Relaxed structures: CdAt2

Hydrostatic pressure was applied to CdAt2. The atoms and the lattice relaxed at each pressure.

CdAt2 (R-3m), relaxed in optB88-vdW (CP2K):
{"group": "R-3m", "cell": {"a": 4.437, "c": 21.582}, "sites": [["At", "6c", 0, 0, 0.2491], ["Cd", "3a", 0, 0, 0]]}

CdAt2 (R-3m), at 0.5 GPa, relaxed in HSE06+D3 (VASP):
{"group": "R-3m", "cell": {"a": 4.344, "c": 21.156}, "sites": [["At", "6c", 0, 0, 0.2493], ["Cd", "3a", 0, 0, 0]]}

CdAt2 (R-3m), at 0.5 GPa, relaxed in rVV10 (our DFT code):
{"group": "R-3m", "cell": {"a": 4.397, "c": 20.84}, "sites": [["At", "6c", 0, 0, 0.246], ["Cd", "3a", 0, 0, 0]]}

CdAt2 (R-3m), at 0.5 GPa, relaxed in r2SCAN+D3(BJ) (our DFT code):
{"group": "R-3m", "cell": {"a": 4.338, "c": 21.035}, "sites": [["At", "6c", 0, 0, 0.2483], ["Cd", "3a", 0, 0, 0]]}

CdAt2 (R-3m), at 0.5 GPa, relaxed in optB88-vdW (CP2K):
{"group": "R-3m", "cell": {"a": 4.409, "c": 21.25}, "sites": [["At", "6c", 0, 0, 0.2477], ["Cd", "3a", 0, 0, 0]]}

CdAt2 (R-3m), at 1 GPa, relaxed in HSE06+D3 (VASP):
{"group": "R-3m", "cell": {"a": 4.32, "c": 20.826}, "sites": [["At", "6c", 0, 0, 0.2479], ["Cd", "3a", 0, 0, 0]]}

CdAt2 (R-3m), at 1 GPa, relaxed in rVV10 (our DFT code):
{"group": "R-3m", "cell": {"a": 4.372, "c": 20.662}, "sites": [["At", "6c", 0, 0, 0.2452], ["Cd", "3a", 0, 0, 0]]}

CdAt2 (R-3m), at 1 GPa, relaxed in r2SCAN+D3(BJ) (our DFT code):
{"group": "R-3m", "cell": {"a": 4.314, "c": 20.798}, "sites": [["At", "6c", 0, 0, 0.2473], ["Cd", "3a", 0, 0, 0]]}

CdAt2 (R-3m), at 1 GPa, relaxed in optB88-vdW (CP2K):
{"group": "R-3m", "cell": {"a": 4.383, "c": 21.007}, "sites": [["At", "6c", 0, 0, 0.2467], ["Cd", "3a", 0, 0, 0]]}

CdAt2 (R-3m), at 1.5 GPa, relaxed in HSE06+D3 (VASP):
{"group": "R-3m", "cell": {"a": 4.297, "c": 20.591}, "sites": [["At", "6c", 0, 0, 0.2469], ["Cd", "3a", 0, 0, 0]]}

CdAt2 (R-3m), at 1.5 GPa, relaxed in rVV10 (our DFT code):
{"group": "R-3m", "cell": {"a": 4.348, "c": 20.517}, "sites": [["At", "6c", 0, 0, 0.2445], ["Cd", "3a", 0, 0, 0]]}

CdAt2 (R-3m), at 1.5 GPa, relaxed in r2SCAN+D3(BJ) (our DFT code):
{"group": "R-3m", "cell": {"a": 4.293, "c": 20.617}, "sites": [["At", "6c", 0, 0, 0.2465], ["Cd", "3a", 0, 0, 0]]}

CdAt2 (R-3m), at 1.5 GPa, relaxed in optB88-vdW (CP2K):
{"group": "R-3m", "cell": {"a": 4.359, "c": 20.817}, "sites": [["At", "6c", 0, 0, 0.2459], ["Cd", "3a", 0, 0, 0]]}

CdAt2 (R-3m), at 2 GPa, relaxed in HSE06+D3 (VASP):
{"group": "R-3m", "cell": {"a": 4.276, "c": 20.409}, "sites": [["At", "6c", 0, 0, 0.246], ["Cd", "3a", 0, 0, 0]]}

CdAt2 (R-3m), at 2 GPa, relaxed in rVV10 (our DFT code):
{"group": "R-3m", "cell": {"a": 4.326, "c": 20.395}, "sites": [["At", "6c", 0, 0, 0.2439], ["Cd", "3a", 0, 0, 0]]}

CdAt2 (R-3m), at 2 GPa, relaxed in r2SCAN+D3(BJ) (our DFT code):
{"group": "R-3m", "cell": {"a": 4.272, "c": 20.452}, "sites": [["At", "6c", 0, 0, 0.2457], ["Cd", "3a", 0, 0, 0]]}

CdAt2 (R-3m), at 2 GPa, relaxed in optB88-vdW (CP2K):
{"group": "R-3m", "cell": {"a": 4.337, "c": 20.661}, "sites": [["At", "6c", 0, 0, 0.2452], ["Cd", "3a", 0, 0, 0]]}
